Relaxed surfaces of In4Lu15TiN20 (R3m)

Miller indices refer to the conventional cell with roughly a = 6.7 Å, c = 40.4 Å. A slab's termination, or an adsorbate's site, needn't be the most stable one. Unless it was free, the lattice is the bulk crystal's, which may come from another functional.

A (01-15) slab (12 In, 45 Lu, 60 N and 3 Ti atoms), relaxed in r2SCAN with the first 40 atoms held:
120
Lattice="6.6621 0 0 3.331 16.5419 0 0 0 27.0766" pbc="T T F"
N 1.653 1.509 12.342
N 5.009 1.509 12.342
N 1.666 4.832 12.345
N 4.996 4.832 12.345
In 3.331 6.479 12.342
In 6.662 6.49 12.346
N 1.675 8.15 12.344
N 4.987 8.15 12.344
Lu 3.331 9.754 12.315
Lu 6.662 9.785 12.323
N 5.058 11.488 12.328
N 8.266 11.488 12.328
Lu 3.331 13.081 12.332
Ti 6.662 13.109 12.348
N 5.072 14.665 12.331
N 8.252 14.665 12.331
Lu 3.331 16.404 12.339
Lu 6.662 16.381 12.334
Lu 3.331 3.191 12.353
Lu 6.662 3.198 12.356
N 6.662 13.064 14.572
Lu 1.667 1.519 14.706
Lu 4.995 1.519 14.706
N 3.331 3.156 14.691
N 6.662 3.161 14.696
In 1.667 4.804 14.686
In 4.995 4.804 14.686
N 3.331 6.451 14.682
N 6.662 6.464 14.704
Lu 1.676 8.098 14.684
Lu 4.986 8.098 14.684
N 6.662 9.747 14.673
Lu 4.994 11.407 14.675
Lu 8.33 11.407 14.675
N 3.331 13.063 14.679
Lu 5.005 14.713 14.67
Lu 8.319 14.713 14.67
N 3.331 16.387 14.672
N 6.662 16.396 14.697
N 3.331 9.75 14.762
N 1.666 8.235 7.627
N 4.996 8.235 7.627
N 5.01 11.528 7.636
N 8.314 11.528 7.636
N 1.624 1.498 7.717
N 5.038 1.498 7.717
Lu 6.662 3.122 7.667
Lu 3.331 3.222 7.677
N 1.676 4.89 7.688
N 4.986 4.89 7.688
Lu 6.662 6.534 7.663
Lu 3.331 6.567 7.672
In 3.331 9.85 7.671
In 6.662 9.826 7.666
Lu 3.331 13.137 7.664
Lu 6.662 13.066 7.672
N 4.858 14.911 7.71
N 8.466 14.911 7.71
Lu 6.662 16.456 7.679
Ti 3.331 16.308 7.928
N 3.331 6.525 9.942
N 6.662 6.518 9.936
N 3.331 13.082 9.941
N 3.331 16.394 9.891
Lu 1.674 1.535 9.989
Lu 4.988 1.535 9.989
N 3.331 3.206 9.957
N 6.662 3.205 9.967
Lu 1.66 4.881 9.989
Lu 5.002 4.881 9.989
In 1.663 8.171 9.967
In 4.999 8.171 9.967
N 3.331 9.82 10.015
N 6.662 9.806 9.999
Lu 5.004 11.432 9.993
Lu 8.32 11.432 9.993
N 6.662 13.096 9.955
Lu 5.022 14.725 10.021
Lu 8.302 14.725 10.021
N 6.662 16.413 9.962
N 1.663 1.473 17.017
N 4.999 1.473 17.017
Lu 3.331 6.421 17.014
Lu 6.662 6.388 17.011
N 1.711 8.117 17.042
N 4.951 8.117 17.042
Lu 6.662 9.733 17.012
N 4.928 11.326 17.049
N 8.396 11.326 17.049
Lu 3.331 13.048 17.021
Lu 6.662 13.065 17.011
Lu 3.331 16.393 17.047
In 3.331 3.11 17.052
In 6.662 3.105 17.053
N 1.664 4.775 17.075
N 4.998 4.775 17.075
Ti 3.331 9.782 17.08
N 5.005 14.712 17.077
N 8.319 14.712 17.077
Lu 6.662 16.401 17.051
N 3.331 9.72 19.085
Lu 1.668 4.715 19.338
Lu 4.994 4.715 19.338
N 3.331 6.398 19.322
N 6.662 6.398 19.293
Lu 1.661 8.062 19.292
Lu 5.001 8.062 19.292
N 6.662 9.715 19.328
Lu 5 11.393 19.302
Lu 8.324 11.393 19.302
N 6.662 13.022 19.293
In 1.665 1.44 19.36
In 4.997 1.44 19.36
N 3.331 3.07 19.383
N 6.662 3.067 19.393
N 3.331 13.029 19.353
Lu 4.995 14.712 19.365
Lu 8.329 14.712 19.365
N 3.331 16.337 19.374
N 6.662 16.342 19.391

A (01-15) slab (12 In, 45 Lu, 60 N and 3 Ti atoms), relaxed in r2SCAN with the first 40 atoms held:
120
Lattice="6.6621 0 0 3.331 16.5419 0 0 0 27.1074" pbc="T T F"
N 6.662 13.064 12.315
Lu 1.667 1.519 12.448
Lu 4.995 1.519 12.448
N 3.331 3.156 12.433
N 6.662 3.161 12.438
In 1.667 4.804 12.429
In 4.995 4.804 12.429
N 3.331 6.451 12.425
N 6.662 6.464 12.447
Lu 1.676 8.098 12.427
Lu 4.986 8.098 12.427
N 6.662 9.747 12.416
Lu 4.994 11.407 12.418
Lu 8.33 11.407 12.418
N 3.331 13.063 12.422
Lu 5.005 14.713 12.412
Lu 8.319 14.713 12.412
N 3.331 16.387 12.415
N 6.662 16.396 12.439
N 3.331 9.75 12.505
N 1.665 1.479 14.782
N 4.997 1.479 14.782
In 3.331 3.136 14.783
In 6.662 3.126 14.779
N 1.656 4.796 14.781
N 5.006 4.796 14.781
Lu 3.331 6.431 14.76
Lu 6.662 6.4 14.752
N 1.727 8.134 14.766
N 4.935 8.134 14.766
Lu 6.662 9.727 14.769
Ti 3.331 9.756 14.785
N 4.921 11.311 14.768
N 8.403 11.311 14.768
Lu 3.331 13.028 14.772
Lu 6.662 13.05 14.776
N 5.009 14.697 14.779
N 8.315 14.697 14.779
Lu 3.331 16.379 14.79
Lu 6.662 16.386 14.793
N 6.662 6.546 7.738
N 3.331 6.554 7.724
N 6.662 9.804 7.726
Lu 1.666 1.535 7.771
Lu 4.996 1.535 7.771
N 3.331 3.223 7.794
N 6.662 3.224 7.788
Lu 1.664 4.891 7.771
Lu 4.998 4.891 7.771
In 1.663 8.16 7.764
In 4.999 8.16 7.764
N 3.331 9.816 7.785
Lu 4.995 11.421 7.785
Lu 8.33 11.421 7.785
N 3.331 13.085 7.766
Lu 4.995 14.742 7.803
Lu 8.329 14.742 7.803
N 3.331 16.405 7.806
N 6.662 16.406 7.78
N 6.662 13.084 7.993
N 1.665 4.848 10.04
N 4.997 4.848 10.04
N 5.055 11.467 10.04
N 8.27 11.467 10.04
Ti 6.662 13.068 10.04
N 1.661 1.53 10.061
N 5.001 1.53 10.061
Lu 3.331 3.204 10.086
Lu 6.662 3.21 10.088
In 3.331 6.496 10.067
In 6.662 6.503 10.072
N 1.673 8.146 10.108
N 4.989 8.146 10.108
Lu 3.331 9.74 10.083
Lu 6.662 9.758 10.077
Lu 3.331 13.071 10.088
N 5.052 14.678 10.053
N 8.272 14.678 10.053
Lu 3.331 16.402 10.086
Lu 6.662 16.378 10.084
Lu 1.676 4.712 17.114
Lu 4.986 4.712 17.114
N 3.331 6.387 17.133
Lu 1.689 8.087 17.073
Lu 4.973 8.087 17.073
N 3.331 9.707 17.116
N 6.662 9.718 17.147
Lu 4.99 11.375 17.104
Lu 8.335 11.375 17.104
Lu 4.996 14.721 17.148
Lu 8.328 14.721 17.148
N 3.331 16.337 17.11
N 6.662 16.343 17.116
In 1.657 1.43 17.153
In 5.005 1.43 17.153
N 3.331 3.096 17.174
N 6.662 3.096 17.171
N 6.662 6.408 17.207
N 6.662 13.039 17.168
N 3.331 13.05 17.185
Ti 6.662 6.524 19.171
Lu 3.331 3.02 19.433
N 1.637 4.747 19.384
N 5.025 4.747 19.384
Lu 3.331 6.341 19.419
N 5.144 7.879 19.38
N 8.18 7.879 19.38
Lu 3.331 9.747 19.404
Lu 6.662 9.683 19.418
N 4.976 11.303 19.448
N 8.349 11.303 19.448
N 1.666 1.399 19.487
N 4.996 1.399 19.487
Lu 6.662 3.141 19.456
Lu 3.331 13.047 19.466
Lu 6.662 13.029 19.461
N 5.001 14.649 19.482
N 8.323 14.649 19.482
In 3.331 16.33 19.459
In 6.662 16.304 19.458
